Relaxed structures from a DFT study of an ordered monolayer of the carboxylic acid C13H23F3O2 (R-COOH → RCOO* + ½ H2, R = 12,12,12-trifluorododecyl) on bare Ru(0001)

They can include metastable forms, forms that only their symmetry keeps from distorting, and reference structures, such as a clean host or a free molecule. Many lattices were held, and may come from another functional. Learned potentials proposed many of the starting structures, and made any amorphous part.

A slab (26 C, 6 F, 44 H, 4 O and 28 Ru atoms), relaxed in rev-vdW-DF2 with the first 14 atoms held:
108
Lattice="-9.4395 2.3357 0 0 -4.6713 0 0 0 42" pbc="T T F"
Ru -5.394 -3.114 1
Ru -2.697 -3.114 1
Ru 0 -3.114 1
Ru -6.742 -0.779 1
Ru -4.045 -0.779 1
Ru -1.349 -0.779 1
Ru -8.091 1.557 1
Ru -1.349 -3.893 3.126
Ru -8.091 -1.557 3.126
Ru -5.394 -1.557 3.126
Ru -2.697 -1.557 3.126
Ru 0 -1.557 3.126
Ru -6.742 0.779 3.126
Ru -4.045 0.779 3.126
Ru -5.394 -3.112 5.271
Ru -2.695 -3.123 5.256
Ru -9.434 -0.776 5.271
Ru -6.739 -0.782 5.288
Ru -4.047 -0.782 5.269
Ru -1.343 -0.782 5.267
Ru -8.091 1.555 5.288
Ru -1.397 -3.904 7.298
Ru -2.695 -1.563 7.312
Ru -3.992 0.767 7.302
Ru -5.366 -1.571 7.357
Ru -0.026 -1.573 7.356
Ru -8.119 -1.548 7.356
Ru -6.711 0.791 7.352
O -0.139 -1.865 9.437
O -5.271 -1.843 9.448
O -8.386 -1.461 9.432
O -6.48 0.907 9.417
C -5.718 -2.909 9.989
C -9.178 -0.62 9.977
H -1.306 -3.894 10.938
H -4.73 0.399 11.196
C -0.403 -3.343 11.279
C -5.23 -3.299 11.364
H -3.512 -1.985 11.35
H -8.558 1.974 11.665
H -0.764 -2.426 11.771
H -6.11 1.141 11.989
C -4.272 -2.342 12.07
C -9.034 -1.881 12.235
H -7.189 -0.757 12.34
H -4.816 -1.448 12.422
H -2.993 -3.889 12.861
H -0.298 -0.019 12.947
C -7.994 -1.086 13.026
C -3.589 -3.04 13.248
H -1.944 -1.642 13.445
H -8.466 -0.162 13.415
H -6.844 -2.746 13.832
H -4.359 -3.492 13.904
C -2.689 -2.14 14.095
C -7.396 -1.861 14.201
H -3.291 -1.327 14.544
H -5.668 -0.583 14.452
H -1.383 -3.739 14.741
H -8.22 -2.261 14.826
C -6.474 -1.015 15.078
C -1.969 -2.918 15.199
H -0.263 -1.607 15.444
H -7.042 -0.152 15.477
H -2.724 -3.412 15.843
H -5.246 -2.63 15.835
C -1.045 -2.072 16.076
C -5.845 -1.789 16.236
H -1.618 -1.235 16.52
H -4.18 -0.438 16.522
H -9.251 -1.388 16.738
H -6.646 -2.254 16.845
C -4.965 -0.922 17.136
C -0.384 -2.889 17.188
H -8.111 0.737 17.5
H -5.571 -0.096 17.557
H -1.176 -3.363 17.802
H -3.707 -2.532 17.857
C -8.905 0.254 18.104
C -4.306 -1.699 18.275
H -0.041 -1.255 18.567
H -2.606 -0.39 18.558
H -7.661 -1.401 18.742
H -5.092 -2.176 18.895
C -3.421 -0.829 19.168
C -8.268 -0.598 19.203
H -4.01 0.023 19.552
H -6.577 0.691 19.62
H -9.068 -1.104 19.774
H -2.205 -2.436 19.96
C -7.404 0.207 20.173
C -2.821 -1.601 20.343
H -8.009 1.017 20.615
H -1.145 -0.243 20.7
H -3.632 -2.054 20.939
H -6.155 -1.438 20.891
C -6.833 -0.666 21.292
C -1.976 -0.712 21.255
H -2.583 0.097 21.69
F -5.025 0.843 21.721
H -7.637 -1.185 21.839
F -0.538 -2.485 21.961
C -6.052 0.119 22.314
C -1.364 -1.468 22.407
F -6.824 1.031 22.972
F -2.303 -2.061 23.198
F -5.469 -0.677 23.247
F -0.598 -0.671 23.2

A slab (26 C, 6 F, 44 H, 4 O and 28 Ru atoms), relaxed in rev-vdW-DF2 with the first 14 atoms held:
108
Lattice="-9.4395 2.3357 0 0 -4.6713 0 0 0 42" pbc="T T F"
Ru -5.394 -3.114 1
Ru -2.697 -3.114 1
Ru 0 -3.114 1
Ru -6.742 -0.779 1
Ru -4.045 -0.779 1
Ru -1.349 -0.779 1
Ru -8.091 1.557 1
Ru -1.349 -3.893 3.126
Ru -8.091 -1.557 3.126
Ru -5.394 -1.557 3.126
Ru -2.697 -1.557 3.126
Ru 0 -1.557 3.126
Ru -6.742 0.779 3.126
Ru -4.045 0.779 3.126
Ru -5.396 -3.112 5.286
Ru -2.696 -3.112 5.273
Ru -9.434 -0.775 5.279
Ru -6.735 -0.771 5.274
Ru -4.038 -0.775 5.268
Ru -1.352 -0.775 5.267
Ru -8.09 1.563 5.275
Ru -5.374 -1.558 7.302
Ru -2.694 -1.558 7.313
Ru -0.012 -1.563 7.298
Ru -1.344 -3.883 7.353
Ru -8.105 -1.552 7.354
Ru -6.721 0.779 7.373
Ru -4.045 0.787 7.364
O -1.166 -3.938 9.44
O -8.334 -1.632 9.432
O -6.483 0.727 9.485
O -4.214 0.772 9.455
C -0.031 -4.08 10.008
C -5.342 0.696 10.056
H -1.668 -1.168 11.274
C -0.019 -4.444 11.472
C -5.275 0.556 11.566
H -8.6 1.884 11.614
H -6.545 -1.19 11.654
H -4.307 0.08 11.797
H -5.226 -3.094 11.995
H -9.216 -1.196 12.047
C -1.31 -0.404 11.99
H -7.373 0.311 12.039
H -2.102 0.364 12.037
C -6.425 -0.232 12.194
H -2.893 -2.232 13.331
H -0.345 -1.857 13.254
C -1.082 -1.037 13.361
C -6.194 -0.489 13.686
H -7.472 -2.228 13.802
H -5.242 -1.039 13.814
C -2.337 -1.582 14.037
H -0.604 -0.302 14.036
H -6.058 0.477 14.214
H -8.266 -0.721 14.274
H -3.014 -0.74 14.282
C -7.316 -1.283 14.357
H -1.401 -3.251 15.032
C -2.007 -2.366 15.306
H -3.906 -3.402 15.456
C -7.053 -1.609 15.828
H -6.098 -2.162 15.914
H -8.321 1.311 15.873
H -1.357 -1.749 15.957
C -3.224 -2.821 16.109
H -9.123 -1.878 16.411
H -3.797 -1.933 16.439
H -6.915 -0.669 16.399
C -8.168 -2.438 16.468
H -2.299 0.105 16.989
C -2.843 -3.663 17.327
H -4.756 0.019 17.569
C -7.889 1.853 17.921
H -2.126 -3.095 17.952
H -9.132 0.08 17.956
H -6.929 1.304 17.976
C -4.034 0.589 18.188
H -4.574 -3.178 18.531
H -7.746 -1.899 18.524
H -0.51 -0.79 18.52
C -8.987 0.999 18.558
H -3.099 -1.159 19.06
C -3.626 -0.246 19.401
H -5.532 -1.234 19.703
H -7.7 0.089 20.039
H -2.889 0.319 20.003
C -8.668 0.624 20.005
H -0.441 -3.506 20.118
C -4.807 -0.639 20.289
H -5.34 0.27 20.618
H -8.519 1.547 20.593
C -0.298 -2.567 20.683
H -1.264 -2.033 20.67
H -3.875 -2.383 21.219
C -4.353 -1.434 21.514
F -6.467 -2.51 21.822
H -8.432 -1.18 22.146
H -3.612 -0.869 22.099
C -9.337 -0.556 22.125
F -1.358 -0.105 22.228
C -5.474 -1.779 22.456
H -9.11 0.362 22.691
C -0.952 -3.632 22.895
F -6.09 -0.668 22.961
F -2.091 -2.901 23.095
F -5.06 -2.525 23.512
F -0.515 -4.037 24.119

A slab (26 C, 6 F, 44 H, 4 O and 28 Ru atoms), relaxed in rev-vdW-DF2 with the first 14 atoms held:
108
Lattice="-9.4395 2.3357 0 0 -4.6713 0 0 0 42" pbc="T T F"
Ru -5.394 -3.114 1
Ru -2.697 -3.114 1
Ru 0 -3.114 1
Ru -6.742 -0.779 1
Ru -4.045 -0.779 1
Ru -1.349 -0.779 1
Ru -8.091 1.557 1
Ru -1.349 -3.893 3.126
Ru -8.091 -1.557 3.126
Ru -5.394 -1.557 3.126
Ru -2.697 -1.557 3.126
Ru 0 -1.557 3.126
Ru -6.742 0.779 3.126
Ru -4.045 0.779 3.126
Ru -5.391 -3.123 5.273
Ru -2.694 -3.11 5.276
Ru -9.438 -0.79 5.272
Ru -6.74 -0.786 5.27
Ru -4.041 -0.786 5.282
Ru -1.35 -0.785 5.279
Ru -8.086 1.551 5.268
Ru -1.337 -3.918 7.349
Ru -8.056 -1.553 7.304
Ru -2.697 -1.581 7.313
Ru -6.777 0.786 7.301
Ru -4.054 0.758 7.348
Ru -5.404 -1.555 7.375
Ru -9.427 0.772 7.363
O -1.241 -4.119 9.428
O -4.219 0.629 9.426
O -0.054 -1.384 9.462
O -5.445 -1.278 9.484
C -0.639 -0.401 10.031
C -4.955 -0.226 10.024
H -8.839 -0.846 11.385
H -6.31 0.616 11.384
C -0.597 -0.315 11.534
C -5.339 0.081 11.457
H -4.072 -2.852 11.57
H -7.93 -2.258 11.948
H -1.556 0.117 11.857
C -8.902 -1.738 12.036
H -0.505 -1.325 11.962
H -5.546 -0.865 11.983
C -4.319 0.945 12.197
H -3.382 0.37 12.301
H -0.705 -3.122 13.508
H -5.715 -2.692 13.492
C -9.176 -1.322 13.481
H -7.925 0.448 13.483
C -4.776 -3.275 13.581
H -3.462 -1.555 13.678
H -9.322 -2.226 14.105
C -8.114 -0.435 14.123
H -7.151 -0.979 14.181
H -5.029 0.516 14.203
C -3.718 -2.436 14.3
H -2.784 -3.027 14.383
H -0.055 -1.761 15.437
C -8.536 0.024 15.518
H -5.075 -1.383 15.618
H -7.278 1.784 15.599
C -4.14 -1.973 15.693
H -2.813 -0.261 15.795
H -8.755 -0.863 16.145
C -7.515 0.907 16.231
H -4.393 -2.855 16.312
H -6.562 0.354 16.347
C -3.076 -1.143 16.413
H -2.146 -1.739 16.502
H -8.948 1.943 17.47
C -8.003 1.381 17.598
H -6.736 -1.539 17.717
H -4.446 -0.087 17.715
C -3.514 -0.682 17.803
H -2.177 -3.652 17.937
H -8.259 0.502 18.223
C -6.996 -2.416 18.341
H -3.783 -1.567 18.412
H -6.05 -2.976 18.48
C -2.461 0.138 18.548
H -1.539 -0.466 18.66
H -8.452 -1.381 19.557
C -7.51 -1.945 19.699
H -3.855 -3.466 19.817
H -6.292 -0.163 19.877
C -2.934 0.599 19.926
H -1.579 -2.391 20.098
H -7.775 1.847 20.317
C -6.507 -1.078 20.457
H -3.23 -0.282 20.525
H -5.552 -1.621 20.554
C -1.88 -3.273 20.692
H -0.979 -3.894 20.824
C -7.033 -0.702 21.842
H -7.927 -0.063 21.764
H -3.225 -2.106 21.956
F -5.576 1.179 22.026
C -2.392 -2.818 22.061
F -0.632 -1.193 22.189
H -7.324 -1.596 22.416
H -2.771 -3.669 22.649
C -6.035 0.05 22.677
C -1.337 -2.15 22.903
F -4.917 -0.689 22.967
F -0.403 -3.031 23.371
F -6.555 0.47 23.86
F -1.863 -1.51 23.984

A slab (13 C, 3 F, 22 H, 2 O and 16 Ru atoms), relaxed in rev-vdW-DF2 with the first 8 atoms held:
56
Lattice="-5.394 0 0 0 -4.6713 0 0 0 42" pbc="T T F"
Ru -2.697 -3.114 1
Ru 0 -3.114 1
Ru -4.045 -0.779 1
Ru -1.349 -0.779 1
Ru -4.045 -3.893 3.126
Ru -1.349 -3.893 3.126
Ru -2.697 -1.557 3.126
Ru 0 -1.557 3.126
Ru -2.698 -3.125 5.269
Ru -0.003 -3.125 5.263
Ru -4.043 -0.797 5.27
Ru -1.352 -0.783 5.265
Ru -1.32 -3.909 7.305
Ru -0.033 -1.565 7.303
Ru -4.053 -3.9 7.354
Ru -2.69 -1.588 7.367
O -3.953 -3.728 9.432
O -2.729 -1.815 9.473
C -3.308 -2.805 10.039
H -1.576 -4.403 11.151
C -3.167 -2.968 11.531
H -1.011 -2.847 11.788
H -3.982 -3.624 11.87
C -1.808 -3.607 11.884
H -3.27 -1.986 12.025
H -0.047 -0.726 12.95
C -1.821 -4.209 13.291
H -2.565 -0.357 13.32
C -0.464 -0.074 13.744
H -5.148 -3.904 13.855
H -2.18 -3.456 14.02
H -4.064 -1.927 14.738
H -1.197 -1.731 14.924
C -0.527 -0.861 15.053
C -4.554 -1.341 15.541
H -3.898 -0.466 15.718
H -0.997 -0.236 15.839
H -2.736 -3.211 16.549
H -5.258 -3.079 16.619
C -4.629 -2.188 16.811
C -3.265 -2.636 17.335
H -2.635 -1.746 17.531
H -5.152 -1.617 17.603
H -1.471 -4.515 18.43
H -3.979 -4.378 18.403
C -3.369 -3.478 18.607
C -2.011 -3.897 19.171
H -1.387 -3.004 19.345
H -3.924 -2.91 19.376
F -0.058 -1.121 20.24
H -2.733 -0.936 20.323
C -2.163 -0.005 20.48
C -0.85 -0.387 21.107
H -2.716 -4.087 21.23
F -0.1 -3.973 21.469
F -1.013 -1.151 22.222

A slab (13 C, 3 F, 22 H, 2 O and 16 Ru atoms), relaxed in rev-vdW-DF2 with the first 8 atoms held:
56
Lattice="2.697 4.6713 0 -2.697 4.6713 0 0 0 42" pbc="T T F"
Ru 0 1.557 1
Ru -1.348 3.893 1
Ru 1.348 3.893 1
Ru 0 6.228 1
Ru 0 3.114 3.126
Ru -1.349 5.45 3.126
Ru 1.348 5.45 3.126
Ru 0 7.786 3.126
Ru -0.006 1.553 5.265
Ru -1.355 3.89 5.264
Ru 1.345 3.892 5.281
Ru 0 6.227 5.281
Ru -0.025 3.1 7.293
Ru -1.348 5.449 7.303
Ru 1.344 5.434 7.369
Ru -0.016 7.789 7.36
O -0.283 7.861 9.445
O 1.267 5.148 9.464
C 1.668 4.061 10.01
H -1.387 6.29 11.123
H 0.041 3.856 11.317
C 1.14 3.751 11.394
C -1.194 7.034 11.917
H 1.463 4.551 12.086
H -0.107 6.978 12.117
H -0.372 2.006 12.925
H -1.714 4.529 12.94
C 0.709 1.992 13.17
C -1.618 5.293 13.737
H 0.85 2.763 13.953
H -0.547 5.29 14.024
H 1.857 4.879 14.648
H 0.509 7.417 14.712
C -2.467 4.881 14.939
C 0.599 8.182 15.508
H 0.32 0.975 15.734
H -1.029 3.512 15.802
H 1.374 3.1 16.417
H 0.002 5.631 16.51
C -0.254 7.774 16.709
C 0.119 6.409 17.289
H -0.162 8.544 17.5
H 1.194 6.408 17.558
H -1.78 6.021 18.263
H -0.515 3.878 18.43
C -0.703 6.04 18.522
C -0.297 4.699 19.137
H 0.794 4.694 19.301
H -0.59 6.833 19.283
F -0.794 2.061 20.336
H -2.099 4.384 20.343
C -1.005 4.442 20.47
C -0.567 3.166 21.134
H -0.803 5.26 21.182
F 0.777 3.156 21.418
F -1.222 2.933 22.304

A slab (13 C, 3 F, 22 H, 2 O and 16 Ru atoms), relaxed in rev-vdW-DF2 with the first 8 atoms held:
56
Lattice="-5.394 0 0 0 -4.6713 0 0 0 42" pbc="T T F"
Ru -2.697 -3.114 1
Ru 0 -3.114 1
Ru -4.045 -0.779 1
Ru -1.349 -0.779 1
Ru -4.045 -3.893 3.126
Ru -1.349 -3.893 3.126
Ru -2.697 -1.557 3.126
Ru 0 -1.557 3.126
Ru -2.695 -3.124 5.263
Ru -0.002 -3.124 5.27
Ru -4.049 -0.797 5.27
Ru -1.346 -0.783 5.266
Ru -4.041 -3.898 7.349
Ru -1.378 -3.907 7.306
Ru -2.663 -1.563 7.303
Ru -0.008 -1.587 7.372
O -4.126 -3.717 9.421
O -5.319 -1.79 9.483
C -4.715 -2.768 10.042
H -2.889 -4.007 11.426
C -4.713 -2.869 11.552
H -0.063 -3.652 11.799
H -5.082 -1.922 11.979
C -3.344 -3.275 12.117
H -2.673 -2.394 12.126
H -1.573 -0.31 13.263
C -3.423 -3.898 13.511
H -4.101 -0.102 13.471
C -2.057 -4.347 14.033
H -1.399 -3.465 14.159
H -3.884 -3.19 14.228
H -0.249 -1.5 15.052
H -2.774 -1.344 15.207
C -2.123 -0.459 15.345
C -0.752 -0.913 15.847
H -0.11 -0.027 16.018
H -2.615 -4.514 16.123
H -4.317 -2.764 16.86
H -1.448 -2.644 16.943
C -0.821 -1.75 17.125
C -4.846 -2.189 17.647
H -4.221 -1.295 17.837
H -1.341 -1.173 17.914
H -3.042 -4.065 18.74
H -0.154 -3.931 18.725
C -4.94 -3.028 18.921
C -3.577 -3.441 19.479
H -2.953 -2.545 19.64
H -0.098 -2.459 19.692
F -1.614 -0.661 20.567
H -4.284 -0.471 20.655
C -3.717 -4.208 20.797
C -2.397 -4.576 21.42
H -4.266 -3.611 21.544
F -1.644 -3.482 21.749
F -2.551 -0.64 22.557

A slab (13 C, 3 F, 22 H, 2 O and 20 Ru atoms), relaxed in rev-vdW-DF2 with the first 10 atoms held:
60
Lattice="-6.7425 -2.3357 0 0 -4.6713 0 0 0 42" pbc="T T F"
Ru -4.045 -5.45 1
Ru -5.394 -3.114 1
Ru -2.697 -3.114 1
Ru 0 -3.114 1
Ru -1.349 -0.779 1
Ru -5.394 -6.228 3.126
Ru -4.045 -3.893 3.126
Ru -1.349 -3.893 3.126
Ru -2.697 -1.557 3.126
Ru 0 -1.557 3.126
Ru -6.737 -5.45 5.273
Ru -4.047 -5.456 5.274
Ru -5.391 -3.116 5.272
Ru -2.699 -3.12 5.277
Ru -1.347 -0.785 5.266
Ru -1.353 -3.894 7.326
Ru -0.047 -1.567 7.315
Ru -2.641 -1.549 7.317
Ru -5.407 -6.25 7.366
Ru -4.032 -3.893 7.365
O -4.181 -3.727 9.439
O -5.394 -6.482 9.456
C -4.878 -2.833 10.028
H -6.217 -3.506 11.476
C -5.205 -3.05 11.487
H -4.041 -4.855 11.621
H -2.387 -2.943 11.687
H -5.318 -2.069 11.974
C -4.231 -3.957 12.233
C -2.904 -3.294 12.602
H -1.688 -5.081 12.721
H -4.72 -4.297 13.163
H -0.143 -3.147 13.181
H -3.105 -2.395 13.216
C -1.996 -4.248 13.382
C -0.759 -3.59 13.989
H -2.585 -4.711 14.199
H -6.363 -3.088 14.183
H -4.784 -5.834 14.603
H -1.072 -2.744 14.631
C -6.652 -6.897 14.812
C -5.404 -6.257 15.416
H -4.144 -3.343 15.591
H -0.533 -0.308 15.627
H -5.705 -5.401 16.048
C -4.542 -2.542 16.243
H -2.771 -1.303 16.178
C -3.388 -1.821 16.939
H -5.167 -3.044 17.006
H -2.051 -3.519 17.112
H -3.801 -5.702 17.593
H -0.77 -1.406 17.717
C -2.492 -2.744 17.766
F -6.539 -6.086 18.467
H -3.101 -3.269 18.524
C -1.378 -1.955 18.456
H -1.795 -1.208 19.151
C -0.425 -2.804 19.252
F -6.173 -4.399 19.825
F -1.046 -3.493 20.257

A slab (13 C, 3 F, 22 H, 2 O and 20 Ru atoms), relaxed in rev-vdW-DF2 with the first 10 atoms held:
60
Lattice="-6.7425 -2.3357 0 0 -4.6713 0 0 0 42" pbc="T T F"
Ru -4.045 -5.45 1
Ru -5.394 -3.114 1
Ru -2.697 -3.114 1
Ru 0 -3.114 1
Ru -1.349 -0.779 1
Ru -5.394 -6.228 3.126
Ru -4.045 -3.893 3.126
Ru -1.349 -3.893 3.126
Ru -2.697 -1.557 3.126
Ru 0 -1.557 3.126
Ru -4.041 -5.451 5.27
Ru -5.394 -3.119 5.267
Ru -2.692 -3.116 5.271
Ru -0.003 -3.121 5.279
Ru -1.349 -0.783 5.274
Ru -5.401 -6.23 7.327
Ru -6.689 -3.885 7.321
Ru -4.093 -3.902 7.312
Ru -1.337 -3.894 7.376
Ru -2.708 -1.576 7.356
O -2.709 -1.798 9.431
O -1.581 -3.764 9.459
C -2.295 -2.86 10.014
H -4.82 -3.216 10.762
C -2.764 -3.09 11.432
H -4.375 -1.639 11.416
C -4.25 -2.726 11.576
H -2.583 -4.149 11.676
H -2.146 -2.484 12.122
H -0.145 -0.826 12.205
C -4.844 -3.134 12.921
H -6.408 -6.307 12.955
H -4.747 -4.231 13.05
C -6.316 -2.736 13.055
H -4.261 -2.68 13.747
H -2.263 -0.832 13.705
C -0.2 -0.849 14.377
C -1.663 -5.106 14.548
H -1.742 -4.002 14.48
H -0.12 -1.951 14.464
H -6.35 -2.775 15.219
H -4.353 -5.525 15.271
H -2.214 -2.013 15.924
C -2.267 -0.908 15.871
H -3.768 -4.026 16.003
C -3.713 -5.13 16.085
H -1.648 -5.208 16.708
H -6.382 -5.554 16.886
C -4.281 -5.562 17.438
H -5.796 -4.014 17.533
H -4.221 -1.992 17.528
C -5.726 -5.11 17.658
H -3.642 -5.157 18.244
F -1.791 -3.269 18.397
C -6.229 -5.505 19.048
H -6.181 -6.597 19.187
C -0.91 -2.76 19.32
F -1.074 -1.394 19.287
H -5.608 -5.046 19.836
F -1.344 -3.173 20.546

A slab (13 C, 3 F, 22 H, 2 O and 20 Ru atoms), relaxed in rev-vdW-DF2 with the first 10 atoms held:
60
Lattice="-6.7425 -2.3357 0 0 -4.6713 0 0 0 42" pbc="T T F"
Ru -4.045 -5.45 1
Ru -5.394 -3.114 1
Ru -2.697 -3.114 1
Ru 0 -3.114 1
Ru -1.349 -0.779 1
Ru -5.394 -6.228 3.126
Ru -4.045 -3.893 3.126
Ru -1.349 -3.893 3.126
Ru -2.697 -1.557 3.126
Ru 0 -1.557 3.126
Ru -6.737 -5.456 5.277
Ru -4.046 -5.452 5.272
Ru -5.39 -3.121 5.273
Ru -2.698 -3.113 5.272
Ru -1.347 -0.785 5.267
Ru -1.344 -3.894 7.326
Ru -2.647 -1.567 7.314
Ru -0.052 -1.55 7.318
Ru -5.404 -6.23 7.362
Ru -4.028 -3.914 7.367
O -5.256 -6.065 9.433
O -4.041 -4.151 9.46
C -4.556 -5.176 10.027
C -4.231 -5.42 11.482
H -3.304 -1.357 11.453
H -5.711 -2.309 11.627
H -0.17 -2.409 11.822
H -3.965 -4.46 11.952
C -5.323 -6.161 12.256
C -6.466 -5.248 12.702
H -1.364 -4.325 12.786
H -4.873 -1.958 13.148
H -6.052 -4.442 13.34
C -0.813 -3.658 13.476
H -2.239 -2.025 13.463
H -0.338 -4.323 14.225
H -3.521 -4.028 14.23
C -1.79 -2.726 14.193
C -2.903 -3.454 14.949
H -1.223 -2.09 14.903
H -4.198 -1.722 15.091
H -2.457 -4.209 15.626
H -5.546 -3.792 15.703
C -3.799 -2.513 15.755
H -6.336 -6.214 16.472
C -4.962 -3.219 16.452
H -3.19 -1.984 16.51
H -4.565 -3.968 17.164
C -5.893 -2.258 17.193
H -0.87 -1.242 17.253
H -5.301 -6.325 17.904
H -1.7 -3.66 18.009
C -0.264 -0.64 17.955
C -1.171 -4.333 18.706
H -6.556 -3.682 18.675
F -3.032 -1.165 18.78
H -0.585 -3.701 19.393
C -2.22 -5.018 19.542
F -3.048 -4.131 20.165
F -1.677 -1.144 20.511
